Relaxed surfaces of Zr3LiO2C2 (R-3m)

Miller indices refer to the conventional cell with roughly a = 3.3 Å, c = 30.2 Å. A slab's termination, or an adsorbate's site, needn't be the most stable one. Unless it was free, the lattice is the bulk crystal's, which may come from another functional.

A (0001) slab (4 C, 2 Li, 4 O and 6 Zr atoms), relaxed in RPBE:
16
Lattice="3.2873 0 0 0 5.6937 0 0 0 25.5845" pbc="T T F"
Li 0 5.63 7.975
O 1.644 0.826 8.771
O 0 3.895 8.914
Zr 0 1.924 10.072
Zr 1.644 4.722 10.133
C 0 0.023 11.386
C 1.644 2.826 11.36
Zr 1.644 0.949 12.792
Zr 0 3.796 12.792
C 0 1.875 14.198
C 1.644 4.766 14.225
Zr 1.644 2.87 15.452
Zr 0 5.668 15.513
O 0 3.696 16.671
O 1.644 1.072 16.813
Li 0 1.962 17.609

A (0001) slab with H added as an adsorbate (8 C, 1 H, 4 Li, 8 O and 12 Zr atoms), relaxed in RPBE with the first 18 atoms held:
33
Lattice="3.2873 5.6937 0 -3.2873 5.6937 0 0 0 25.5845" pbc="T T F"
Li 0 5.63 6.725
Li 0 11.324 6.725
O -1.644 6.519 7.521
O 1.644 6.519 7.521
O 0 3.895 7.664
O 0 9.589 7.664
Zr 0 1.924 8.822
Zr 0 7.618 8.822
Zr -1.644 4.722 8.883
Zr 1.644 4.722 8.883
C 0 0.023 10.136
C 0 5.716 10.136
C -1.644 8.519 10.11
C 1.644 8.519 10.11
Zr 0 3.796 11.542
Zr -1.644 6.643 11.542
Zr 1.644 6.643 11.542
Zr 0 9.49 11.542
C -0.005 1.888 12.945
C 1.654 4.756 12.946
C 0.002 7.595 12.92
C -1.652 4.75 12.959
Zr 1.639 2.851 14.212
Zr 0.001 5.7 14.279
Zr 3.285 5.694 14.336
Zr 1.639 8.538 14.277
O 0 3.799 15.393
O -1.582 6.699 15.384
O 1.614 6.663 15.366
O -0.015 9.415 15.382
Li -0.511 7.889 16.811
Li 0.416 3.558 17.208
H -1.58 8.51 18.054

A (0001) slab (8 C, 4 Li, 8 O and 12 Zr atoms), relaxed in RPBE with the first 18 atoms held:
32
Lattice="3.2873 5.6937 0 -3.2873 5.6937 0 0 0 25.5845" pbc="T T F"
Li 0 5.63 6.725
Li 0 11.324 6.725
O -1.644 6.519 7.521
O 1.644 6.519 7.521
O 0 3.895 7.664
O 0 9.589 7.664
Zr 0 1.924 8.822
Zr 0 7.618 8.822
Zr -1.644 4.722 8.883
Zr 1.644 4.722 8.883
C 0 0.023 10.136
C 0 5.716 10.136
C -1.644 8.519 10.11
C 1.644 8.519 10.11
Zr 0 3.796 11.542
Zr -1.644 6.643 11.542
Zr 1.644 6.643 11.542
Zr 0 9.49 11.542
C 0 1.876 12.946
C 0 7.57 12.947
C -1.644 4.767 12.978
C 1.643 4.767 12.978
Zr -1.644 2.862 14.202
Zr 1.644 2.862 14.203
Zr -0.001 5.656 14.263
Zr -0.001 11.35 14.264
O 0 3.706 15.417
O 0 9.4 15.418
O -1.644 6.783 15.57
O 1.646 6.783 15.571
Li -0.004 1.97 16.362
Li -0.001 7.657 16.362
